Relaxed structures from a DFT study of these cases:
- a Si dangling bond (backed by three N) with Sb in place of the Si near the interface of SiO2 on Si3N4
- a Si dangling bond (backed by three N) near the interface of SiO2 on Si3N4

They can include metastable forms and reference structures, such as a clean host or a free molecule. Learned potentials proposed many of the starting structures, and made any amorphous part.

A periodic cell (H10N81O75SbSi96), relaxed in HSE06:
263
Lattice="11.3 0 0 0 11.3 0 0.0291 0.0511 25.4063" pbc="T T T"
O 6.286 10.161 0.145
Si 6.848 8.641 0.249
N 1.769 6.49 0.349
Si 3.196 9.738 0.304
O 10.47 10.609 0.324
O 8.991 5.907 0.361
N 10.696 7.885 0.435
Si 9.607 2.277 0.702
O 4.983 5.936 0.795
N 4.173 8.382 0.82
N 1.653 9.28 0.868
O 11.055 2.975 0.953
Si 1.127 2.053 1.069
Si 6.112 4.81 1.085
N 3.76 11.162 1.071
N 8.272 3.117 1.302
Si 3.459 3.855 1.331
Si 5.488 10.93 1.283
Si 9.988 6.63 1.408
N 6.245 1.056 1.627
O 2.534 2.567 1.684
N 5.068 3.531 1.729
N 9.24 0.895 1.833
N 6.606 7.987 1.839
Si 10.597 11.151 1.882
N 11.183 5.528 2.005
Si 1.501 6.16 1.972
Si 7.751 1.618 2.084
N 0.651 0.908 2.217
N 2.691 4.991 2.333
N 7.089 5.3 2.435
Si 5.01 8.439 2.382
Si 1.275 9.212 2.565
Si 5.495 2.175 2.729
Si 8.011 3.911 2.816
N 10.955 9.79 2.844
N 5.172 10.082 2.802
N 9.127 7.119 2.897
H 10.243 9.074 2.934
Si 3.719 11.049 2.861
Si 7.373 6.939 2.957
N 1.448 7.566 3.089
N 7.05 2.563 3.423
Si 10.958 4.625 3.451
H 3.576 6.953 3.504
N 2.347 10.222 3.475
N 4.281 1.279 3.634
N 0.855 3.437 3.738
N 9.472 3.854 3.74
N 4.39 7.512 3.704
Si 0.691 1.705 3.835
Si 2.352 4.267 3.838
H 9.706 1.867 4.112
N 10.451 1.285 4.459
Si 9.632 6.714 4.528
N 11.136 5.994 4.639
N 6.808 7.392 4.59
N 2.398 5.69 4.73
Si 1.308 6.924 4.735
N 1.944 1.15 4.909
N 3.41 3.554 4.96
Si 3.498 1.898 5.108
N 8.413 5.551 5.112
Si 1.882 10.716 5.083
H 7.405 2.468 5.213
Si 5.228 7.215 5.17
Si 9.022 4.022 5.463
N 0.315 10.396 5.655
Si 10.284 0.296 5.783
N 9.251 7.77 5.844
Si 7.771 6.847 5.924
N 8.064 2.704 5.964
Si 3.294 4.994 5.951
N 4.854 5.679 6.035
N 1.804 7.662 6.246
N 3.05 10.046 6.154
N 8.921 10.666 6.283
H 10.828 5.015 6.379
N 4.253 1.628 6.624
N 5.049 8.298 6.582
Sb 4.853 10.942 6.579
N 10.161 4.308 6.664
Si 3.298 8.486 6.808
Si 9.302 9.068 6.895
N 10.741 0.823 7.321
N 2.278 5.139 7.368
Si 5.793 5.258 7.439
N 6.996 6.546 7.4
Si 0.37 10.612 7.364
Si 7.487 2.485 7.561
N 6.096 3.545 7.678
N 7.695 9.147 7.748
Si 1.815 6.749 7.759
Si 8.01 10.878 7.77
N 6.807 0.843 7.917
Si 6.339 8.109 7.888
N 10.767 9.261 7.942
N 1.66 0.179 8.098
Si 4.691 2.537 8.071
Si 10.271 3.768 8.245
N 0.602 3.128 8.257
N 3.162 7.645 8.33
Si 0.564 1.462 8.397
N 8.951 2.683 8.504
Si 1.97 4.035 8.629
N 4.294 10.773 8.682
N 3.284 3.071 8.876
N 4.907 5.523 8.855
N 0.575 6.924 8.951
N 8.901 11.141 9.199
Si 5.657 0.344 9.264
Si 0.255 8.588 9.294
Si 2.66 10.931 9.356
Si 4.302 6.992 9.451
N 5.631 8.115 9.486
Si 9.445 1.435 9.583
N 10.238 4.817 9.601
H 5.284 4.963 9.61
N 5.115 1.848 9.7
N 1.715 9.531 9.835
N 11.124 1.236 9.957
H 9.389 4.786 10.144
N 1.722 4.811 10.16
Si 0.255 5.714 10.211
N 6.498 10.636 10.313
Si 3.583 2.273 10.404
N 2.445 0.959 10.624
Si 8.078 11.168 10.689
N 10.934 8.675 10.889
Si 5.89 9.126 10.852
N 8.479 1.562 10.979
N 3.878 6.468 11.041
H 8.826 7.042 11.027
Si 0.7 0.829 11.348
Si 2.939 4.998 11.35
Si 1.213 9.198 11.442
N 3.681 3.451 11.708
N 11.183 6.24 11.841
Si 9.998 7.534 11.765
O 7.075 8.729 11.926
N 4.497 9.152 11.918
N 8.736 10.744 12.238
Si 3.786 7.618 12.319
N 0.996 10.658 12.26
N 2.062 7.998 12.388
Si 9.121 1.156 12.49
N 10.828 1.569 12.58
O 2.243 5.397 12.776
O 5.616 4.724 12.936
Si 1.173 6.605 12.928
Si 7.468 9.924 13.002
N 6.119 11.047 13.031
Si 4.543 3.514 13.249
N 9.628 8.152 13.319
Si 4.643 10.227 13.311
H 10.199 8.964 13.526
O 3.303 11.118 13.51
O 5.435 2.227 13.585
O 8.068 1.629 13.66
N 4.673 7.037 13.756
Si 1.744 10.733 13.783
Si 6.539 1.133 13.947
Si 6.025 5.946 13.915
O 7.471 6.737 13.893
Si 0.145 1.86 14.123
O 1.191 3.078 14.207
O 0.865 6.88 14.507
Si 8.428 7.927 14.518
O 0.97 0.555 14.61
O 3.613 3.712 14.608
N 7.592 9.429 14.649
O 1.561 9.416 14.666
N 4.874 9.534 14.894
O 10.267 2.111 15.179
Si 4.542 7.908 15.244
O 6.214 5.148 15.324
Si 2.258 3.284 15.421
O 6.423 0.521 15.461
Si 1.56 8.016 15.452
Si 6.309 10.184 15.624
O 3.075 7.62 15.836
O 9.127 7.751 15.96
O 2.431 1.874 16.256
O 5.66 7.391 16.326
O 1.555 4.37 16.453
Si 6.352 5.96 16.711
Si 10.254 1.975 16.78
O 10.528 5.801 16.832
O 0.839 8.245 16.87
O 8.763 1.551 17.16
Si 9.316 6.784 17.236
O 6.167 9.964 17.236
O 0.097 0.959 17.273
O 7.845 6.084 17.332
Si 1.702 0.895 17.379
Si 0.23 4.661 17.386
O 10.594 3.365 17.485
O 1.977 10.574 17.493
O 5.489 5.126 17.749
Si 1.225 9.25 18.095
O 4.692 2.799 18.401
Si 7.986 1.788 18.545
O 7.287 3.248 18.599
Si 5.847 10.772 18.61
O 6.853 0.697 18.701
O 2.274 1.568 18.739
Si 5.816 3.913 18.747
O 9.667 7.506 18.659
O 11.098 9.688 18.73
O 4.396 0.169 18.759
O 0.597 5.064 18.891
Si 3.837 1.642 19.144
O 2.098 8.395 19.188
Si 9.982 8.84 19.545
O 9.06 1.497 19.707
O 8.563 9.567 19.778
O 6.04 9.838 19.925
O 5.753 4.634 20.184
O 3.833 6.561 20.213
Si 0.735 4.96 20.493
Si 2.499 7.465 20.472
O 3.918 2.099 20.69
O 1.837 3.805 20.735
O 1.306 6.434 20.907
Si 7.37 9.841 20.854
Si 4.837 5.613 21.085
O 10.604 8.747 21.054
Si 8.968 0.991 21.239
O 10.646 4.544 21.278
Si 3.13 3.238 21.519
O 7.666 11.325 21.488
O 10.235 0.064 21.61
O 2.86 8.449 21.719
O 8.955 2.407 22.028
O 3.995 4.537 21.961
O 5.777 6.542 21.989
O 7.254 8.717 22.013
Si 10.829 9.959 22.138
O 1.107 10.264 22.369
Si 10.028 3.558 22.451
O 2.65 2.47 22.83
Si 6.792 7.414 22.881
O 11.271 2.698 22.998
Si 2.171 9.201 22.96
O 8.071 6.498 23.284
O 10.116 9.47 23.5
Si 1.39 2.957 23.683
O 9.304 4.338 23.677
O 1.436 4.635 23.749
O 1.251 8.148 23.788
O 3.655 6.561 24.018
O 3.203 9.821 24.059
Si 8.313 5.37 24.434
N 6.092 7.8 24.399
Si 2.517 5.521 24.588
H 9.515 1.849 24.735
O 1.474 1.912 24.918
O 6.904 4.775 25.022
Si 4.687 7.179 25.142
Si 9.936 9.285 25.09
O 3.332 4.255 25.19
Si 1.049 8.004 25.379
O 8.42 8.898 25.359

A periodic cell (H10N81O75SbSi96, charge -1, net moment 1 μB), relaxed in HSE06:
263
Lattice="11.3 0 0 0 11.3 0 0.0291 0.0511 25.4063" pbc="T T T"
O 6.31 10.179 0.125
Si 6.863 8.658 0.248
Si 3.214 9.76 0.308
O 10.485 10.62 0.33
O 9.03 5.919 0.354
N 1.793 6.512 0.366
N 10.715 7.9 0.444
Si 9.638 2.295 0.704
O 5.004 5.96 0.781
N 4.196 8.406 0.819
N 1.676 9.3 0.879
O 11.082 2.999 0.951
Si 1.148 2.069 1.067
Si 6.136 4.839 1.071
N 3.781 11.187 1.056
N 8.302 3.14 1.287
Si 3.479 3.881 1.326
Si 5.509 10.959 1.258
Si 10.013 6.642 1.42
N 6.27 1.088 1.584
O 2.557 2.589 1.656
N 5.095 3.563 1.694
N 9.265 0.915 1.831
N 6.629 8.004 1.837
Si 10.622 11.168 1.89
N 11.212 5.546 2.016
Si 1.53 6.179 1.995
Si 7.772 1.641 2.066
N 0.677 0.923 2.212
N 2.716 5.002 2.343
N 7.117 5.319 2.418
Si 5.039 8.468 2.385
Si 1.311 9.237 2.585
Si 5.514 2.209 2.687
Si 8.039 3.929 2.807
N 10.984 9.808 2.849
N 5.21 10.116 2.773
N 9.148 7.131 2.9
Si 3.754 11.087 2.861
Si 7.392 6.953 2.961
H 10.275 9.092 2.955
N 1.481 7.587 3.107
N 7.067 2.584 3.396
Si 10.987 4.636 3.462
H 3.54 7.08 3.518
N 2.392 10.243 3.479
N 4.28 1.351 3.562
N 0.882 3.445 3.736
N 9.498 3.861 3.733
N 4.418 7.54 3.702
Si 0.726 1.708 3.846
Si 2.379 4.275 3.855
H 9.737 1.852 4.127
N 10.488 1.271 4.461
Si 9.652 6.72 4.536
N 11.163 6.012 4.645
N 6.818 7.39 4.587
N 2.421 5.703 4.739
Si 1.341 6.947 4.768
N 1.981 1.159 4.907
N 3.421 3.554 4.985
Si 3.547 1.889 5.109
N 8.428 5.553 5.098
Si 1.952 10.725 5.116
H 7.414 2.475 5.207
Si 5.236 7.213 5.178
Si 9.035 4.023 5.459
N 0.377 10.391 5.673
Si 10.327 0.277 5.789
N 9.261 7.766 5.845
Si 7.782 6.842 5.925
N 8.076 2.708 5.952
Si 3.311 4.999 5.966
N 4.872 5.676 6.038
Sb 5.073 10.908 6.145
N 3.144 10.081 6.165
N 1.848 7.693 6.27
N 8.95 10.657 6.27
H 10.843 5.02 6.379
N 4.346 1.565 6.58
N 5.083 8.3 6.576
N 10.175 4.312 6.656
Si 3.353 8.554 6.876
Si 9.313 9.066 6.9
N 10.768 0.812 7.322
N 2.288 5.149 7.371
Si 5.807 5.239 7.446
N 7.009 6.535 7.398
Si 0.395 10.599 7.388
Si 7.489 2.464 7.552
N 6.105 3.529 7.674
N 7.718 9.141 7.74
Si 1.845 6.765 7.77
Si 8.008 10.882 7.755
N 6.817 0.836 7.882
Si 6.359 8.112 7.891
N 10.768 9.247 7.942
Si 4.713 2.471 8.042
N 1.662 0.156 8.161
N 0.612 3.118 8.245
Si 10.284 3.758 8.234
Si 0.576 1.449 8.418
N 3.191 7.644 8.359
N 8.96 2.683 8.489
Si 1.986 4.021 8.612
N 3.291 3.037 8.833
N 4.911 5.498 8.859
N 0.585 6.911 8.954
N 4.205 10.574 8.997
Si 5.553 0.227 9.207
N 8.913 11.143 9.181
Si 0.22 8.565 9.308
Si 2.633 10.876 9.445
Si 4.33 6.974 9.46
N 5.675 8.064 9.494
Si 9.436 1.437 9.573
N 10.243 4.812 9.589
H 5.269 4.912 9.602
N 5.091 1.774 9.655
N 1.633 9.501 9.872
N 11.105 1.256 9.968
H 9.413 4.732 10.156
N 1.733 4.791 10.15
Si 0.265 5.694 10.203
N 6.514 10.614 10.272
Si 3.57 2.237 10.371
N 2.385 0.982 10.68
Si 8.066 11.164 10.656
Si 5.852 9.143 10.821
N 10.868 8.621 10.9
N 8.462 1.56 10.967
N 3.878 6.458 11.048
H 8.78 6.946 11.084
Si 2.946 4.983 11.337
Si 0.682 0.84 11.354
Si 1.14 9.169 11.464
N 3.7 3.44 11.677
N 11.177 6.194 11.848
Si 9.964 7.467 11.778
O 7.029 8.725 11.923
N 4.475 9.139 11.928
N 8.711 10.737 12.221
Si 3.762 7.613 12.315
N 0.936 10.641 12.271
N 2.031 7.978 12.4
Si 9.097 1.143 12.473
N 10.797 1.565 12.588
O 2.246 5.373 12.769
O 5.612 4.721 12.939
Si 1.166 6.571 12.929
Si 7.435 9.921 12.974
N 6.088 11.045 13.025
Si 4.535 3.507 13.224
N 9.618 8.115 13.328
Si 4.614 10.218 13.301
H 10.169 8.95 13.491
O 3.265 11.093 13.521
O 5.424 2.228 13.589
O 8.053 1.618 13.655
N 4.649 7.028 13.766
Si 1.703 10.718 13.78
Si 6.522 1.127 13.935
Si 6.002 5.944 13.919
O 7.449 6.733 13.913
Si 0.123 1.854 14.119
O 1.176 3.068 14.196
O 0.864 6.843 14.517
Si 8.408 7.931 14.517
O 0.946 0.55 14.619
O 3.6 3.705 14.59
N 7.578 9.434 14.634
O 1.51 9.404 14.674
N 4.858 9.534 14.895
O 10.261 2.129 15.19
Si 4.526 7.91 15.242
O 6.19 5.147 15.333
Si 2.248 3.281 15.4
Si 1.541 8 15.447
O 6.409 0.522 15.455
Si 6.297 10.185 15.608
O 3.06 7.63 15.843
O 9.099 7.763 15.971
O 2.425 1.877 16.25
O 5.64 7.395 16.336
O 1.54 4.365 16.438
Si 6.335 5.966 16.711
Si 10.252 1.982 16.786
O 10.506 5.799 16.832
O 0.83 8.228 16.876
O 8.762 1.554 17.164
Si 9.298 6.788 17.236
O 6.169 9.97 17.228
O 0.093 0.962 17.281
O 7.828 6.087 17.339
Si 1.699 0.894 17.368
Si 0.222 4.666 17.376
O 10.591 3.367 17.505
O 1.972 10.572 17.483
O 5.477 5.134 17.759
Si 1.226 9.244 18.086
O 4.694 2.802 18.403
Si 7.985 1.793 18.545
O 7.287 3.254 18.599
Si 5.849 10.775 18.599
O 6.851 0.704 18.704
O 2.275 1.564 18.732
Si 5.816 3.919 18.748
O 9.657 7.507 18.662
O 11.103 9.684 18.731
O 4.397 0.171 18.756
O 0.609 5.081 18.876
Si 3.836 1.643 19.139
O 2.109 8.404 19.186
Si 9.982 8.842 19.543
O 9.061 1.505 19.707
O 8.569 9.583 19.771
O 6.045 9.845 19.919
O 5.762 4.638 20.187
O 3.848 6.576 20.216
Si 0.743 4.972 20.477
Si 2.51 7.476 20.471
O 3.915 2.103 20.686
O 1.847 3.817 20.721
Si 7.375 9.853 20.847
O 1.317 6.442 20.899
Si 4.851 5.625 21.086
O 10.599 8.752 21.055
Si 8.976 0.998 21.239
O 10.653 4.554 21.258
Si 3.136 3.251 21.513
O 7.671 11.336 21.485
O 10.241 0.068 21.608
O 2.865 8.456 21.721
O 8.97 2.417 22.025
O 4.002 4.549 21.954
O 5.798 6.546 21.988
O 7.263 8.727 22.003
Si 10.835 9.963 22.14
Si 10.042 3.572 22.44
O 1.113 10.265 22.361
O 2.659 2.494 22.83
Si 6.809 7.427 22.882
O 11.29 2.72 22.982
Si 2.179 9.209 22.967
O 8.097 6.524 23.281
O 10.129 9.482 23.505
Si 1.401 2.981 23.688
O 9.321 4.36 23.659
O 1.443 4.66 23.753
O 1.261 8.161 23.801
O 3.661 6.588 24.014
O 3.212 9.835 24.057
Si 8.342 5.394 24.431
N 6.106 7.819 24.393
Si 2.526 5.548 24.595
H 9.554 1.864 24.736
O 1.476 1.924 24.909
O 6.929 4.805 25.007
Si 4.698 7.205 25.139
Si 9.954 9.296 25.099
O 3.345 4.282 25.183
Si 1.069 8.024 25.398
O 8.436 8.904 25.351

A periodic cell (H10N81O75SbSi96, charge -2), relaxed in HSE06:
263
Lattice="11.3 0 0 0 11.3 0 0.0291 0.0511 25.4063" pbc="T T T"
O 6.359 10.185 0.11
Si 6.907 8.66 0.241
O 9.076 5.945 0.337
Si 3.267 9.779 0.299
O 10.525 10.633 0.335
N 1.853 6.54 0.351
N 10.766 7.92 0.431
Si 9.704 2.309 0.709
O 5.041 5.966 0.779
N 4.244 8.42 0.808
O 11.148 3.017 0.948
N 1.728 9.327 0.876
N 3.842 11.2 1.05
Si 1.209 2.081 1.071
Si 6.181 4.853 1.079
N 8.363 3.156 1.271
Si 3.533 3.895 1.32
Si 5.57 10.966 1.252
Si 10.062 6.666 1.408
N 6.332 1.098 1.573
O 2.623 2.596 1.65
N 5.146 3.57 1.695
N 9.33 0.937 1.839
N 6.676 8.006 1.824
Si 10.682 11.185 1.898
N 11.271 5.572 1.981
Si 1.587 6.206 1.981
Si 7.832 1.658 2.058
N 0.741 0.934 2.21
N 2.766 5.021 2.325
N 7.173 5.336 2.411
Si 5.09 8.476 2.384
Si 1.381 9.263 2.593
Si 5.576 2.212 2.69
Si 8.103 3.95 2.794
N 5.274 10.123 2.762
N 9.202 7.168 2.877
N 11.052 9.827 2.855
Si 3.824 11.093 2.862
Si 7.446 6.971 2.966
H 10.345 9.11 2.966
N 1.543 7.608 3.088
N 7.129 2.603 3.375
Si 11.053 4.665 3.429
H 3.62 7.046 3.51
N 2.474 10.25 3.493
N 4.362 1.341 3.578
N 0.944 3.465 3.714
N 9.568 3.904 3.697
N 4.474 7.546 3.696
Si 2.437 4.3 3.844
Si 0.798 1.727 3.852
H 9.801 1.85 4.193
N 10.578 1.282 4.485
Si 9.717 6.768 4.518
N 11.223 6.041 4.602
N 6.871 7.423 4.582
N 2.481 5.727 4.723
Si 1.397 6.967 4.752
N 2.058 1.171 4.898
N 3.478 3.578 4.963
Si 3.612 1.915 5.102
H 7.505 2.582 5.149
N 8.499 5.616 5.06
Si 2.06 10.734 5.15
Si 5.29 7.241 5.188
Si 9.142 4.115 5.425
N 0.494 10.379 5.696
Si 10.459 0.259 5.802
N 9.335 7.793 5.833
N 8.151 2.862 5.888
Si 7.845 6.886 5.924
Si 3.362 5.023 5.963
N 4.926 5.69 6.031
N 1.875 7.711 6.248
N 3.214 10.126 6.234
N 9.074 10.658 6.223
H 10.991 5.039 6.376
Sb 5.245 11.017 6.457
N 4.374 1.635 6.579
N 10.294 4.352 6.625
N 5.116 8.297 6.586
Si 3.388 8.568 6.856
Si 9.364 9.092 6.89
N 10.909 0.781 7.336
N 2.304 5.171 7.353
N 7.065 6.559 7.392
Si 0.51 10.566 7.425
Si 7.586 2.522 7.458
Si 5.858 5.262 7.454
N 7.015 0.945 7.581
N 6.167 3.557 7.702
N 7.743 9.19 7.666
Si 8.087 10.96 7.664
Si 1.846 6.791 7.762
Si 6.395 8.137 7.905
N 10.807 9.242 7.944
Si 4.764 2.494 8.041
N 0.682 3.091 8.247
Si 10.363 3.754 8.197
N 1.759 0.1 8.304
N 9.039 2.702 8.437
N 3.176 7.678 8.354
Si 0.648 1.422 8.486
Si 2.025 4.043 8.606
N 4.921 5.52 8.842
N 3.352 3.106 8.86
N 0.572 6.893 8.948
N 8.934 11.172 9.132
Si 5.307 11.264 9.066
Si 0.146 8.521 9.339
Si 4.33 6.991 9.447
N 4.962 1.564 9.508
N 5.657 8.073 9.469
Si 9.429 1.46 9.553
N 10.249 4.81 9.55
H 5.26 4.929 9.589
N 4.109 10.27 9.74
Si 2.533 10.772 9.715
N 11.089 1.275 9.994
N 1.491 9.441 9.977
N 1.729 4.794 10.143
N 6.489 10.604 10.111
H 9.474 4.58 10.154
Si 0.253 5.676 10.198
Si 3.541 2.192 10.345
Si 7.987 11.166 10.547
Si 5.486 9.328 10.707
N 2.307 0.998 10.782
N 8.409 1.567 10.915
N 10.736 8.526 10.914
N 3.84 6.475 11.048
H 8.662 6.812 11.144
Si 2.944 4.973 11.32
Si 0.6 0.835 11.407
Si 0.984 9.094 11.546
N 3.706 3.417 11.65
Si 9.861 7.356 11.792
O 6.744 8.78 11.849
N 11.108 6.106 11.861
N 4.287 9.135 12.068
N 8.551 10.719 12.15
N 0.829 10.602 12.315
Si 8.98 1.102 12.431
Si 3.664 7.591 12.358
N 1.907 7.904 12.442
N 10.682 1.523 12.611
O 2.214 5.322 12.756
O 5.546 4.724 12.95
Si 1.09 6.481 12.949
Si 7.242 9.911 12.878
N 5.924 11.068 13.029
Si 4.476 3.504 13.223
N 9.551 8.071 13.32
H 10.023 8.967 13.379
Si 4.468 10.221 13.375
O 7.966 1.588 13.633
O 5.367 2.254 13.657
O 3.124 11.103 13.659
N 4.557 6.999 13.815
Si 1.567 10.684 13.839
Si 6.436 1.113 13.941
Si 5.927 5.947 13.928
O 7.368 6.737 13.904
Si 11.307 1.818 14.137
O 1.116 2.989 14.16
Si 8.32 7.948 14.487
O 3.516 3.707 14.58
O 0.807 6.74 14.553
N 7.481 9.439 14.567
O 0.767 0.491 14.683
O 1.369 9.342 14.693
N 4.772 9.536 14.965
O 10.187 2.187 15.225
O 6.148 5.15 15.344
Si 4.449 7.902 15.274
Si 2.171 3.246 15.367
O 6.355 0.51 15.465
Si 1.455 7.937 15.456
Si 6.247 10.172 15.6
O 2.98 7.62 15.873
O 8.994 7.775 15.962
O 2.374 1.849 16.224
O 1.427 4.311 16.41
O 5.561 7.389 16.374
Si 6.274 5.967 16.72
Si 10.195 1.99 16.813
O 10.424 5.797 16.832
O 0.762 8.179 16.9
O 8.719 1.506 17.183
Si 9.224 6.805 17.224
O 6.19 9.962 17.237
Si 1.657 0.879 17.349
O 0.052 0.989 17.309
Si 0.137 4.657 17.37
O 7.76 6.097 17.367
O 1.92 10.554 17.451
O 10.489 3.375 17.559
O 5.422 5.117 17.761
Si 1.196 9.223 18.07
O 4.678 2.775 18.388
Si 7.951 1.783 18.558
O 7.263 3.248 18.583
Si 5.838 10.757 18.6
O 4.374 0.137 18.746
O 2.259 1.536 18.711
Si 5.789 3.903 18.735
O 9.609 7.524 18.65
O 11.088 9.684 18.736
O 6.811 0.707 18.753
O 0.578 5.089 18.855
Si 3.818 1.615 19.119
O 2.103 8.406 19.173
Si 9.96 8.847 19.537
O 9.032 1.518 19.721
O 8.561 9.611 19.77
O 6.035 9.84 19.934
O 5.754 4.621 20.178
O 3.86 6.583 20.206
Si 0.743 4.973 20.453
Si 2.518 7.48 20.455
O 3.901 2.089 20.664
O 1.85 3.818 20.686
O 1.326 6.439 20.877
Si 7.371 9.859 20.852
O 10.584 8.75 21.05
Si 4.858 5.624 21.074
Si 8.977 0.998 21.248
O 10.666 4.55 21.254
Si 3.135 3.251 21.485
O 7.674 11.335 21.508
O 10.251 0.07 21.59
O 2.879 8.459 21.706
O 3.996 4.55 21.934
O 8.993 2.411 22.044
O 5.818 6.534 21.977
O 7.278 8.72 21.995
Si 10.851 9.966 22.124
O 1.134 10.267 22.329
Si 10.066 3.571 22.446
O 2.67 2.498 22.808
Si 6.831 7.417 22.873
O 11.321 2.73 22.988
Si 2.207 9.226 22.953
O 8.123 6.516 23.262
O 10.163 9.505 23.502
Si 1.433 2.993 23.691
O 9.354 4.365 23.661
O 1.481 4.671 23.754
O 1.295 8.185 23.795
O 3.71 6.592 24.002
O 3.244 9.855 24.041
Si 8.378 5.404 24.431
N 6.145 7.819 24.385
Si 2.572 5.559 24.59
H 9.628 1.869 24.743
O 1.528 1.934 24.908
O 6.967 4.817 25.008
Si 4.738 7.212 25.138
Si 9.996 9.313 25.098
O 3.389 4.289 25.174
O 8.48 8.906 25.336
Si 1.12 8.051 25.396
